Relaxed point defects in CdSb2O6 (P-31m)

Each is one defect in a periodic cell, named by the atoms that it adds and removes. Nearby atoms may have rearranged, and its site needn't be the most stable one. Unless it was free, the lattice is the bulk crystal's, which may come from another functional.

One Sb vacancy (Cd8O48Sb15, charge -5), relaxed in r2SCAN+rVV10:
71
Lattice="0 0 9.5552 5.253 9.0984 0 -5.253 9.0984 0" pbc="T T T"
Cd -0.006 0.049 0.122
Cd -2.581 4.532 0.122
Cd 2.587 4.516 0.124
Cd 0.001 9.097 0.158
O -0.734 4.645 1.135
O 4.223 10.69 1.132
O -3.486 11.954 1.132
O 1.688 6.228 1.296
O -3.603 6.252 1.3
O -0.924 7.423 1.341
O 4.267 7.404 1.301
O -3.328 9.071 1.296
O 1.911 9.137 1.342
O -0.985 10.734 1.345
O 1.64 11.995 1.291
O -0.665 13.642 1.302
Sb -0.003 5.82 2.389
Sb -2.569 7.614 2.388
Sb 2.569 7.615 2.389
Sb -2.834 10.737 2.39
Sb 2.84 10.738 2.386
Sb 0.003 12.067 2.389
Sb 0 15.165 2.389
O 0.922 7.424 3.434
O -1.907 9.135 3.433
O 0.992 10.737 3.435
O -1.691 6.23 3.484
O 3.601 6.249 3.476
O -4.268 7.406 3.476
O 3.328 9.071 3.483
O -1.635 11.996 3.484
O 0.668 13.643 3.475
O 3.492 11.961 3.64
O 0.725 4.649 3.651
O -4.207 10.695 3.655
Cd 0.003 9.099 4.618
Cd 0.008 0.054 4.65
Cd -2.585 4.517 4.655
Cd 2.578 4.528 4.652
O -0.743 4.558 6.133
O -3.58 6.199 6.094
O 1.673 6.231 6.098
O -0.948 7.45 6.088
O -3.317 9.084 6.096
O 1.903 9.101 6.087
O -0.952 10.745 6.087
O 4.304 10.728 6.128
O -3.559 12.015 6.133
O 1.648 11.979 6.096
O -0.718 13.65 6.094
O -0.951 16.545 6.093
Sb 0 3.033 7.168
Sb 0 6.069 7.168
Sb -2.62 7.586 7.166
Sb 2.622 7.586 7.166
Sb -2.623 10.614 7.166
Sb 2.626 10.613 7.166
Sb 0.001 12.124 7.166
Sb 0.001 15.165 7.166
O 0.741 4.558 8.206
O -1.672 6.233 8.237
O 0.951 7.45 8.245
O -1.902 9.101 8.245
O 3.321 9.083 8.235
O -4.303 10.725 8.202
O 0.955 10.745 8.244
O -1.645 11.979 8.236
O 3.561 12.01 8.204
O 0.721 13.65 8.238
O -1.67 15.298 8.238
O 0.952 16.545 8.238

One Sb vacancy (Cd8O48Sb15, charge -4, atomic moments summing to 0.9 μB), relaxed in r2SCAN+rVV10:
71
Lattice="0 0 9.5552 5.253 9.0984 0 -5.253 9.0984 0" pbc="T T T"
Cd -0.002 0.04 0.099
Cd -2.586 4.531 0.103
Cd 2.592 4.525 0.102
Cd 0 9.098 0.13
O -3.502 11.957 1.15
O -0.728 4.635 1.153
O 4.229 10.691 1.152
O -3.597 6.245 1.303
O 1.686 6.227 1.296
O -0.926 7.421 1.338
O 4.272 7.409 1.303
O -3.329 9.077 1.299
O 1.915 9.136 1.341
O -0.992 10.741 1.337
O 1.645 11.991 1.294
O -0.672 13.642 1.303
Sb 0 5.857 2.388
Sb -2.579 7.61 2.389
Sb 2.581 7.608 2.389
Sb -2.805 10.719 2.39
Sb 2.808 10.717 2.387
Sb 0.002 12.077 2.388
Sb 0.002 15.165 2.389
O 0.925 7.421 3.436
O -1.916 9.138 3.441
O 0.992 10.74 3.439
O -1.684 6.229 3.482
O 3.599 6.242 3.474
O -4.271 7.412 3.475
O 3.328 9.074 3.482
O -1.642 11.994 3.48
O 0.676 13.642 3.473
O 0.729 4.642 3.63
O -4.221 10.706 3.635
O 3.501 11.959 3.622
Cd 0.002 9.099 4.647
Cd 0.003 0.045 4.674
Cd -2.587 4.525 4.674
Cd 2.589 4.53 4.676
O -0.736 4.556 6.124
O -3.581 6.201 6.092
O 1.672 6.228 6.095
O -0.95 7.447 6.089
O -3.32 9.088 6.093
O 1.907 9.1 6.088
O -0.953 10.749 6.089
O 4.302 10.734 6.121
O -3.564 12.01 6.125
O 1.652 11.981 6.093
O -0.718 13.65 6.093
O -0.951 16.544 6.092
Sb 0.001 3.033 7.167
Sb 0.001 6.067 7.167
Sb -2.622 7.585 7.165
Sb 2.625 7.583 7.166
Sb -2.624 10.614 7.166
Sb 2.626 10.614 7.166
Sb 0.002 12.128 7.167
Sb 0.001 15.165 7.166
O 0.736 4.556 8.213
O -1.67 6.229 8.239
O 0.953 7.448 8.244
O -1.905 9.1 8.245
O 3.322 9.086 8.237
O -4.301 10.731 8.21
O 0.955 10.748 8.244
O -1.649 11.98 8.239
O 3.566 12.006 8.211
O 0.72 13.65 8.24
O -1.67 15.299 8.24
O 0.953 16.544 8.239

One interstitial Sb atom (Cd8O48Sb17, charge +5), loosely relaxed in r2SCAN+rVV10:
73
Lattice="0 0 9.5552 5.253 9.0984 0 -5.253 9.0984 0" pbc="T T T"
Cd -2.478 4.634 -0.001
Cd 2.481 4.635 -0.001
Cd 0.003 8.928 -0.001
O -1.031 10.706 1.202
O 1.753 11.953 1.202
O -0.719 13.74 1.205
O -0.912 1.665 1.317
O -0.652 4.529 1.282
O 1.662 6.271 1.284
O -1.005 7.403 1.282
O 4.272 7.477 1.319
O -3.353 9.061 1.318
O 1.848 9.151 1.389
O -3.503 12.025 1.39
O 1.66 15.224 1.39
Sb 0.002 12.132 1.926
Sb 0.001 6.067 2.334
Sb 0.023 3.039 2.399
Sb -2.632 7.564 2.399
Sb 2.615 7.601 2.401
Sb -2.667 10.558 2.381
Sb 2.7 10.608 2.38
Sb -0.028 15.232 2.382
O 0.628 4.565 3.474
O -1.612 6.277 3.475
O 0.988 7.362 3.474
O -1.874 9.121 3.454
O 3.297 9.112 3.514
O -4.263 10.792 3.514
O 0.829 10.874 3.458
O -1.502 12.046 3.461
O 3.547 12.015 3.452
O 0.679 13.48 3.462
O -1.669 15.264 3.455
O 0.972 16.497 3.515
Cd -2.359 4.704 4.775
Cd 2.364 4.699 4.777
Cd -0.001 8.793 4.779
Cd -5.251 9.099 4.777
Sb 0.003 12.131 4.777
O -3.293 9.107 6.04
O 4.266 10.788 6.039
O -0.968 16.494 6.04
O -0.624 4.562 6.078
O 1.616 6.273 6.078
O -0.988 7.357 6.077
O 1.876 9.118 6.099
O -0.826 10.871 6.092
O -3.545 12.01 6.1
O 1.506 12.044 6.094
O -0.676 13.476 6.095
O 1.672 15.259 6.101
Sb -0.02 3.035 7.153
Sb 0.001 6.064 7.219
Sb -2.611 7.596 7.155
Sb 2.635 7.562 7.153
Sb -2.697 10.605 7.173
Sb 2.67 10.555 7.171
Sb 0.03 15.228 7.172
Sb 0.002 12.13 7.628
O 0.915 1.662 8.236
O -4.268 7.472 8.236
O -1.845 9.148 8.165
O 3.358 9.057 8.235
O 3.506 12.022 8.163
O -1.658 15.22 8.163
O 0.656 4.525 8.27
O -1.658 6.267 8.272
O 1.007 7.4 8.27
O -1.751 11.949 8.35
O 1.033 10.702 8.351
O 0.72 13.737 8.352
Cd -5.252 9.098 9.554

One interstitial Sb atom (Cd8O48Sb17, charge +3), loosely relaxed in r2SCAN+rVV10:
73
Lattice="0 0 9.5552 5.253 9.0984 0 -5.253 9.0984 0" pbc="T T T"
Cd 0.012 0.026 0.056
Cd -2.621 4.56 0.054
Cd -2.609 13.666 0.056
O -0.928 1.687 1.348
O 1.661 2.922 1.347
O -0.706 4.546 1.348
O -0.969 7.42 1.331
O 1.973 9.119 1.331
O -0.969 10.817 1.332
O -0.7 13.688 1.348
O 1.666 15.309 1.349
O -0.924 16.548 1.346
O 1.676 6.235 1.358
O -3.316 9.118 1.359
O 1.673 11.996 1.357
Sb 0.01 3.051 2.444
Sb 0.013 6.014 2.425
Sb -2.677 7.567 2.427
Sb 2.701 7.566 2.426
Cd 0.011 9.117 2.37
Sb -2.678 10.67 2.429
Sb 2.699 10.67 2.431
Sb 0.014 12.221 2.431
Sb 0.013 15.183 2.444
O 0.952 1.685 3.53
O -1.644 2.921 3.53
O 0.722 4.55 3.528
O -1.63 6.273 3.529
O -4.299 7.45 3.529
O 0.996 7.416 3.507
O -1.952 9.119 3.509
O 3.305 9.117 3.525
O 0.992 10.815 3.507
O -1.635 11.971 3.525
O 0.725 13.685 3.53
O -1.642 15.315 3.529
Cd -2.61 4.578 4.834
Cd 2.632 4.576 4.833
Cd -5.236 9.116 4.833
Sb 0.006 9.103 5.225
O -0.964 1.682 6.127
O -0.682 4.595 6.136
O -3.562 6.254 6.136
O 1.647 6.285 6.136
O 4.279 7.465 6.131
O -3.264 9.116 6.133
O -3.555 11.989 6.128
O 1.662 11.978 6.128
O -0.69 13.654 6.126
O 1.811 9.123 6.243
O -0.884 10.677 6.24
O -0.892 7.556 6.259
Sb 0.018 3.055 7.191
Sb 0.008 15.19 7.192
Sb 0.035 6.04 7.275
Sb -2.669 7.599 7.273
Sb 2.664 7.565 7.264
Sb -2.661 10.638 7.259
Sb 2.671 10.684 7.253
Sb 0.036 12.203 7.25
O 0.937 1.682 8.295
O -1.629 2.94 8.297
O 0.744 4.534 8.304
O -1.646 6.25 8.299
O 3.319 9.126 8.286
O 1.017 10.861 8.336
O -1.637 11.984 8.283
O 0.732 13.705 8.296
O -1.639 15.299 8.298
O 0.927 16.558 8.304
O 1.01 7.393 8.354
O -1.987 9.121 8.353
Cd 0.017 9.137 9.192

O in place of one Cd atom (Cd7O49Sb16, charge +2, atomic moments summing to 1.7 μB), loosely relaxed in r2SCAN+rVV10:
72
Lattice="0 0 9.5552 5.253 9.0984 0 -5.253 9.0984 0" pbc="T T T"
O 4.49 9.628 0.025
Cd 2.608 13.66 0.022
O 4.137 10.665 0.99
O -0.696 4.491 1.283
O 1.64 6.147 1.33
O -0.972 7.384 1.289
O 4.228 7.367 1.317
O -3.313 9.049 1.257
O 1.849 9.012 1.317
O -0.956 10.727 1.294
O -3.58 11.94 1.27
O 1.625 11.917 1.315
O -0.732 13.614 1.297
O 1.646 15.26 1.31
Sb -2.621 10.549 2.342
Sb 0.069 3.039 2.363
Sb -0.019 6.039 2.39
Sb -2.638 7.542 2.352
Sb 2.608 7.5 2.405
Sb 2.484 10.514 2.394
Sb -0.042 12.118 2.385
Sb -0.043 15.141 2.365
O 3.623 11.838 3.275
O -4.344 10.671 3.36
O -1.71 11.932 3.443
O 0.934 16.531 3.433
O 0.678 4.515 3.482
O -1.69 6.173 3.45
O 0.935 7.406 3.483
O -1.956 9.049 3.466
O 3.291 9.068 3.456
O 0.899 10.739 3.513
O 0.678 13.628 3.46
O -1.668 15.28 3.527
Cd 2.61 13.665 4.743
Cd -0.058 9.082 4.781
Cd 5.243 9.101 4.776
Cd -2.604 13.607 4.753
O 1.623 6.208 6.014
O -3.571 11.983 6.018
O 1.638 12.025 6.033
O -0.957 1.682 6.129
O -0.712 4.56 6.057
O -3.571 6.244 6.065
O -0.967 7.473 6.099
O -3.352 9.118 6.107
O -0.963 10.764 6.097
O -0.705 13.696 6.106
O -0.93 16.585 6.158
O 2.098 9.127 6.34
Sb 0.061 3.081 7.145
Sb -0.036 6.078 7.149
Sb 2.62 7.435 7.112
Sb -2.64 7.613 7.196
Sb -2.646 10.643 7.182
Sb 2.635 10.802 7.171
Sb -0.029 12.157 7.16
Sb 0.054 15.177 7.203
O -1.635 3.006 8.23
O 0.741 4.608 8.204
O 1.01 7.429 8.236
O 0.997 10.817 8.248
O -1.661 12.002 8.248
O 0.725 13.638 8.247
O 0.988 1.769 8.253
O -1.659 6.24 8.253
O -4.264 7.418 8.291
O -1.904 9.128 8.254
O -1.651 15.312 8.264
O 3.488 9.387 8.734
Cd -0.016 9.082 9.53
Cd 2.617 4.536 9.551

O in place of one Cd atom (Cd7O49Sb16, charge -2), loosely relaxed in r2SCAN+rVV10:
72
Lattice="0 0 9.5552 5.253 9.0984 0 -5.253 9.0984 0" pbc="T T T"
Cd 2.619 4.545 0.014
Cd 0.008 9.098 0.01
Cd 2.617 13.649 0.017
O -0.999 1.731 1.326
O -0.724 4.566 1.331
O 1.648 6.205 1.323
O -0.959 7.436 1.314
O 4.249 7.36 1.319
O -3.28 9.099 1.293
O -0.958 10.76 1.314
O 1.65 11.986 1.323
O -0.719 13.625 1.326
O 1.676 2.94 1.371
O 1.877 9.096 1.356
O 1.675 15.26 1.364
Sb -0.028 3.024 2.401
Sb -0.01 6.074 2.401
Sb -2.651 7.602 2.368
Sb 2.643 7.576 2.391
Sb -2.649 10.594 2.369
Sb 2.644 10.615 2.392
Sb -0.007 12.119 2.402
Sb -0.028 15.169 2.395
O 0.956 1.664 3.483
O 0.671 4.551 3.488
O -1.673 6.247 3.475
O 3.565 6.193 3.527
O 0.966 7.431 3.479
O -1.93 9.097 3.5
O 3.329 9.094 3.489
O 0.966 10.761 3.478
O -1.67 11.95 3.476
O 3.564 11.998 3.53
O 0.676 13.644 3.484
O 0.951 16.531 3.478
Cd -2.622 4.591 4.771
Cd -5.23 9.099 4.778
Cd -0.034 9.094 4.771
Cd -2.632 13.601 4.77
O 1.656 2.875 6.067
O -0.698 4.492 6.11
O -3.587 6.22 6.062
O 1.644 6.185 6.059
O -0.977 7.396 6.076
O 4.31 7.475 6.123
O -3.337 9.098 6.125
O 1.887 9.097 6.059
O 4.302 10.724 6.123
O -0.978 10.797 6.071
O 1.64 12.006 6.05
O -0.699 13.699 6.1
Sb 2.6 7.545 7.128
Sb 2.593 10.649 7.125
Sb 0.02 2.978 7.238
Sb -0.019 6.027 7.159
Sb -2.625 7.573 7.197
Sb -2.623 10.624 7.193
Sb -0.018 12.165 7.153
Sb 0.027 15.207 7.221
O 3.56 6.181 8.219
O 0.931 7.417 8.216
O -1.838 9.099 8.207
O 0.927 10.779 8.213
O -1.642 12.014 8.248
O 3.542 12.018 8.216
O 0.717 13.636 8.247
O 0.707 4.556 8.26
O -1.645 6.187 8.254
O -4.173 7.305 8.325
O -4.153 10.9 8.339
O 3.114 9.105 8.357
O 4.515 9.21 8.607

O in place of one Cd atom (Cd7O49Sb16, charge -4), loosely relaxed in r2SCAN+rVV10:
72
Lattice="0 0 9.5552 5.253 9.0984 0 -5.253 9.0984 0" pbc="T T T"
Cd 2.617 4.553 0.013
Cd 0.026 9.099 0.007
Cd 2.62 13.645 0.012
O -1.001 1.74 1.321
O -0.726 4.571 1.331
O 1.651 6.207 1.323
O -0.956 7.439 1.312
O -3.279 9.096 1.285
O -0.954 10.753 1.312
O 1.649 11.99 1.324
O -0.727 13.626 1.33
O -0.998 16.459 1.319
O 1.674 2.944 1.365
O 1.88 9.101 1.353
O 1.678 15.248 1.367
Sb -0.027 3.03 2.403
Sb -0.008 6.079 2.411
Sb -2.65 7.599 2.365
Sb 2.648 7.58 2.394
Sb -2.652 10.596 2.364
Sb 2.647 10.621 2.397
Sb -0.009 12.119 2.409
Sb -0.027 15.168 2.401
O 0.949 1.658 3.478
O 0.683 4.555 3.496
O -1.676 6.246 3.483
O 3.564 6.192 3.525
O 0.965 7.447 3.483
O -1.932 9.099 3.498
O 3.347 9.101 3.49
O 0.965 10.757 3.486
O -1.678 11.955 3.481
O 3.563 12.01 3.529
O 0.681 13.645 3.496
O 0.95 16.542 3.478
Cd -2.627 4.602 4.782
Cd -5.227 9.097 4.8
Cd -0.047 9.1 4.777
Cd -2.621 13.599 4.782
O 1.641 6.168 6.046
O 1.873 9.099 6.039
O 1.642 12.029 6.048
O -0.712 4.477 6.106
O -3.598 6.233 6.07
O -0.978 7.391 6.066
O 4.292 7.46 6.099
O -3.338 9.099 6.131
O 4.299 10.728 6.105
O -0.974 10.804 6.07
O -3.595 11.966 6.072
O -0.709 13.722 6.111
Sb -0.02 6.012 7.148
Sb 2.587 7.546 7.115
Sb 2.589 10.653 7.116
Sb 0.02 2.965 7.243
Sb -2.616 7.573 7.2
Sb -2.616 10.625 7.203
Sb -0.019 12.188 7.152
Sb 0.019 15.239 7.249
O 3.542 6.193 8.232
O 0.915 7.417 8.209
O -1.817 9.099 8.212
O 0.921 10.788 8.212
O 3.545 12.008 8.232
O 0.714 4.549 8.262
O -1.642 6.176 8.252
O 3.089 9.098 8.337
O -1.644 12.026 8.256
O 0.717 13.653 8.264
O -4.139 7.303 8.36
O -4.147 10.893 8.354
O 4.537 9.064 8.489

O in place of one Cd atom (Cd7O49Sb16, charge +3, atomic moments summing to 0.9 μB), loosely relaxed in r2SCAN+rVV10:
72
Lattice="0 0 9.5552 5.253 9.0984 0 -5.253 9.0984 0" pbc="T T T"
Cd 2.609 13.653 0.026
O 4.509 9.634 0.066
O 4.161 10.652 0.995
O -3.341 9.059 1.248
O -0.691 4.496 1.292
O 1.638 6.161 1.328
O -0.973 7.398 1.284
O 4.226 7.373 1.328
O 1.869 9.021 1.295
O -0.949 10.727 1.298
O -3.579 11.943 1.267
O 1.639 11.921 1.316
O -0.725 13.619 1.292
O 1.652 15.271 1.294
Sb -2.607 10.57 2.349
Sb 0.079 3.05 2.377
Sb -0.02 6.05 2.386
Sb -2.629 7.535 2.354
Sb 2.602 7.516 2.407
Sb 2.493 10.518 2.402
Sb -0.032 12.127 2.382
Sb -0.027 15.142 2.356
O 3.634 11.841 3.288
O -4.331 10.671 3.364
O 0.94 16.546 3.417
O 0.691 4.53 3.489
O -1.687 6.174 3.452
O 0.929 7.428 3.474
O -1.962 9.056 3.453
O 3.302 9.071 3.456
O 0.9 10.745 3.508
O -1.699 11.946 3.452
O 0.693 13.637 3.452
O -1.669 15.275 3.509
Cd 2.598 13.678 4.748
Cd -0.07 9.087 4.769
Cd 5.249 9.093 4.776
Cd -2.6 13.606 4.755
O 1.606 6.194 5.995
O -3.568 11.979 6.037
O 1.626 12.024 6.026
O -0.954 1.674 6.12
O -0.733 4.558 6.058
O -3.588 6.243 6.067
O -0.976 7.48 6.104
O -3.354 9.11 6.123
O -0.962 10.742 6.11
O -0.723 13.681 6.106
O -0.932 16.574 6.146
O 2.098 9.12 6.321
Sb 0.041 3.083 7.139
Sb -0.047 6.078 7.148
Sb 2.613 7.418 7.09
Sb 2.631 10.8 7.146
Sb -2.646 7.595 7.197
Sb -2.635 10.626 7.195
Sb -0.031 12.148 7.163
Sb 0.039 15.164 7.2
O 0.973 1.76 8.231
O -1.639 2.986 8.243
O 0.728 4.601 8.201
O 1.004 7.428 8.217
O 1.002 10.803 8.24
O 0.723 13.633 8.244
O -1.671 6.228 8.256
O -4.286 7.425 8.286
O -1.927 9.11 8.29
O -1.661 11.988 8.259
O -1.658 15.316 8.264
O 3.539 9.394 8.794
Cd -0.003 9.081 9.526
Cd 2.614 4.545 9.551

O in place of one Cd atom (Cd7O49Sb16, charge +1, atomic moments summing to 0.9 μB), loosely relaxed in r2SCAN+rVV10:
72
Lattice="0 0 9.5552 5.253 9.0984 0 -5.253 9.0984 0" pbc="T T T"
Cd 2.621 4.539 0.002
Cd -2.646 4.581 0.027
O 4.488 9.617 0.035
O 4.143 10.647 0.988
O -0.698 4.492 1.293
O 1.626 6.145 1.333
O -0.981 7.38 1.29
O 4.216 7.35 1.314
O 1.844 9.01 1.308
O -3.294 9.053 1.251
O -0.947 10.736 1.285
O 1.628 11.922 1.316
O -3.584 11.952 1.271
O -0.731 13.621 1.303
O 1.648 15.244 1.326
Sb -2.669 7.561 2.347
Sb -2.629 10.53 2.321
Sb 0.075 3.045 2.377
Sb -0.036 6.052 2.396
Sb 2.608 7.499 2.401
Sb 2.488 10.514 2.388
Sb -0.049 12.119 2.385
Sb -0.031 15.15 2.379
O 3.621 11.842 3.277
O 0.914 1.593 3.379
O -1.72 11.924 3.43
O 0.672 4.53 3.492
O -1.698 6.185 3.453
O 0.935 7.417 3.479
O -1.95 9.054 3.467
O 3.294 9.069 3.452
O 0.901 10.736 3.508
O 0.668 13.614 3.468
O -1.677 15.275 3.526
O 0.937 16.505 3.458
Cd -2.589 13.597 4.749
Cd 2.59 13.699 4.747
Cd -5.236 9.081 4.764
Cd -0.087 9.084 4.771
O 1.619 6.205 6.007
O -3.564 11.99 6.022
O 1.648 12.026 6.038
O -0.95 1.676 6.129
O -0.72 4.555 6.064
O -3.568 6.238 6.079
O -0.969 7.464 6.091
O 4.318 7.481 6.149
O -3.339 9.121 6.092
O -0.953 10.783 6.084
O -0.703 13.7 6.113
O 2.094 9.126 6.334
Sb 0.065 3.077 7.148
Sb -0.043 6.081 7.145
Sb 2.623 7.43 7.108
Sb -2.646 7.619 7.198
Sb -2.635 10.63 7.172
Sb 2.644 10.796 7.174
Sb -0.027 12.161 7.159
Sb 0.062 15.182 7.215
O 0.997 1.771 8.246
O -1.631 3.007 8.24
O 0.741 4.611 8.204
O 1.01 7.431 8.228
O -1.88 9.128 8.223
O 0.999 10.811 8.242
O -1.661 12.001 8.246
O -1.652 6.244 8.258
O -4.259 7.41 8.284
O 0.725 13.629 8.257
O -1.654 15.309 8.264
O 3.498 9.384 8.74
Cd -0.043 9.071 9.535

O in place of one Cd atom (Cd7O49Sb16, charge -1, atomic moments summing to 0.8 μB), loosely relaxed in r2SCAN+rVV10:
72
Lattice="0 0 9.5552 5.253 9.0984 0 -5.253 9.0984 0" pbc="T T T"
Cd 2.619 4.548 0.033
Cd 0.002 9.098 0.022
Cd 2.621 13.649 0.034
O 1.661 2.928 1.347
O -0.726 4.566 1.321
O 1.639 6.211 1.325
O -0.965 7.432 1.301
O 4.234 7.363 1.332
O -3.295 9.099 1.282
O 1.899 9.098 1.339
O -0.964 10.763 1.302
O 4.238 10.827 1.337
O 1.641 11.983 1.326
O -0.724 13.628 1.319
O 1.66 15.271 1.345
Sb -0.033 3.031 2.395
Sb -0.021 6.076 2.4
Sb -2.657 7.605 2.358
Sb 2.627 7.571 2.406
Sb -2.657 10.592 2.358
Sb 2.628 10.622 2.408
Sb -0.019 12.118 2.4
Sb -0.034 15.164 2.392
O 0.95 1.673 3.475
O 0.664 4.555 3.485
O 3.567 6.202 3.533
O -1.68 6.251 3.47
O 0.95 7.438 3.485
O -1.938 9.098 3.487
O 3.305 9.095 3.505
O 0.952 10.757 3.487
O -1.679 11.945 3.469
O 3.567 11.992 3.536
O 0.665 13.64 3.483
O 0.948 16.523 3.472
Cd -2.629 4.598 4.738
Cd -5.227 9.098 4.74
Cd -2.629 13.6 4.737
Cd -0.034 9.098 4.764
O 1.635 6.18 6.036
O 1.635 12.017 6.036
O -0.704 4.51 6.101
O -3.573 6.217 6.06
O -0.963 7.418 6.081
O 4.315 7.483 6.141
O -3.334 9.102 6.108
O 1.957 9.097 6.148
O 4.315 10.714 6.143
O -0.961 10.783 6.082
O -3.574 11.984 6.059
O -0.703 13.689 6.1
Sb 2.607 7.488 7.108
Sb 2.606 10.707 7.108
Sb 0.047 3.017 7.205
Sb -0.022 6.043 7.156
Sb -2.626 7.585 7.187
Sb -2.624 10.619 7.186
Sb -0.021 12.158 7.157
Sb 0.046 15.181 7.203
O -1.676 2.907 8.226
O 0.974 7.423 8.213
O -1.85 9.101 8.214
O 0.973 10.776 8.214
O -1.675 15.29 8.226
O 0.72 4.572 8.251
O -1.647 6.202 8.252
O -4.214 7.353 8.282
O 3.215 9.099 8.324
O -4.21 10.848 8.281
O -1.646 12 8.252
O 0.724 13.628 8.25
O 4.439 9.117 8.904

O in place of one Sb atom (Cd8O49Sb15, charge +1, atomic moments summing to 1.7 μB), loosely relaxed in r2SCAN+rVV10:
72
Lattice="0 0 9.5552 5.253 9.0984 0 -5.253 9.0984 0" pbc="T T T"
O -0.753 4.589 1.04
O 1.69 6.233 1.099
O -0.993 7.528 1.241
O -3.609 6.274 1.263
O 4.307 7.467 1.329
O 1.84 9.014 1.258
O 1.537 11.895 1.328
O -0.737 13.667 1.332
O -1.212 10.861 1.411
O 4.178 10.855 1.416
O -3.396 9.185 1.453
O 1.7 3.495 1.881
Sb -0.044 5.992 2.059
Sb 2.596 7.476 2.337
O -0.642 2.693 2.382
Sb -2.612 7.583 2.388
Sb 2.401 10.482 2.389
Sb -0.109 12.149 2.44
Sb 0.029 15.175 2.389
Sb -2.716 10.602 2.723
O 1.255 4.271 2.897
O -1.614 6.101 3.323
O 0.927 7.17 3.366
O 3.199 9.03 3.446
O 3.594 11.851 3.362
O 0.741 13.634 3.447
O -1.66 15.271 3.446
O -4.243 7.373 3.515
O -1.851 9.012 3.535
O 0.847 10.726 3.518
O -4.285 10.695 3.727
O -1.637 11.986 3.679
Cd -2.612 4.652 4.798
Cd 0.048 8.996 4.808
Cd -0.015 18.156 4.776
Cd -2.562 13.686 4.891
O -0.629 4.555 6.014
O -0.959 7.422 6.049
O -0.923 1.684 6.084
O -3.571 6.241 6.084
O 1.699 6.257 6.061
O -3.317 9.115 6.13
O 1.972 9.13 6.081
O -0.916 10.733 6.136
O -3.53 12.01 6.134
O 1.717 12.01 6.071
O -0.649 13.657 6.091
O -0.942 16.537 6.08
Sb 0.026 6.082 7.137
Sb 0.036 3.051 7.165
Sb -2.596 7.595 7.168
Sb 2.652 7.618 7.172
Sb -2.597 10.625 7.195
Sb 2.677 10.642 7.166
Sb 0.046 12.132 7.158
Sb 0.032 15.18 7.165
O -1.628 2.905 8.247
O 0.761 4.581 8.198
O -1.64 6.21 8.205
O 0.96 7.483 8.196
O -1.628 15.352 8.239
O -4.257 7.427 8.25
O -1.929 9.102 8.285
O 3.384 9.126 8.261
O -4.248 10.821 8.318
O 1.014 10.787 8.252
O -1.61 11.986 8.27
O 0.717 13.657 8.252
Cd -2.557 13.68 9.44
Cd -5.152 9.055 9.536
Cd -0.061 9.189 9.525
Cd 2.58 13.644 9.553

O in place of one Sb atom (Cd8O49Sb15, charge +3, atomic moments summing to 1.6 μB), loosely relaxed in r2SCAN+rVV10:
72
Lattice="0 0 9.5552 5.253 9.0984 0 -5.253 9.0984 0" pbc="T T T"
O -0.683 4.629 0.976
O 1.701 6.232 1.14
O 1.855 9.011 1.243
O -3.568 6.291 1.281
O -0.99 7.528 1.251
O 1.6 11.939 1.337
O -0.715 13.688 1.335
O -0.907 16.581 1.317
O -1.063 1.864 1.374
O -1.144 10.879 1.395
O -3.47 9.26 1.552
O 1.672 3.51 1.918
Sb 0.013 6.087 2.14
O -0.714 2.82 2.273
Sb 2.654 7.508 2.332
Sb -2.602 7.596 2.415
Sb 2.378 10.476 2.377
Sb -0.064 12.191 2.438
Sb 0.055 15.194 2.391
Sb -2.607 10.623 2.71
O 1.224 4.244 2.925
O -1.619 2.827 3.288
O -1.577 6.07 3.322
O 0.986 7.267 3.398
O 3.299 9.095 3.399
O -1.632 15.302 3.446
O -4.222 7.391 3.534
O -1.814 9.026 3.537
O 0.854 10.747 3.518
O 0.774 13.66 3.452
O -1.618 12.021 3.671
O -4.226 10.717 3.823
Cd -2.642 4.648 4.863
Cd 0.059 8.992 4.862
Cd -2.55 13.724 4.914
Cd -0.039 18.087 4.866
O -0.634 4.542 5.998
O 4.283 10.768 6.046
O -3.59 11.91 6.001
O 1.685 6.243 6.074
O -0.983 7.391 6.069
O -3.336 9.06 6.128
O 1.968 9.098 6.083
O -0.941 10.696 6.113
O 1.688 11.988 6.068
O -0.658 13.64 6.078
O 1.661 15.31 6.116
O -0.971 16.495 6.1
Sb 0.005 3.022 7.122
Sb 0.02 6.057 7.139
Sb 0.008 12.104 7.138
Sb -2.612 7.555 7.194
Sb 2.635 7.599 7.201
Sb -2.622 10.58 7.167
Sb 2.643 10.623 7.164
Sb 0.004 15.148 7.185
O -1.645 2.895 8.23
O 0.753 4.531 8.188
O -1.634 6.17 8.236
O 0.944 7.451 8.222
O -1.673 11.974 8.216
O 0.978 1.705 8.27
O -1.973 9.08 8.306
O 3.37 9.123 8.265
O 0.984 10.78 8.252
O 0.65 13.616 8.268
O -1.648 15.337 8.265
O 0.988 16.477 8.28
Cd -2.548 13.661 9.436
Cd -5.149 9.041 9.472
Cd -0.055 9.167 9.477
Cd 2.514 13.649 9.473
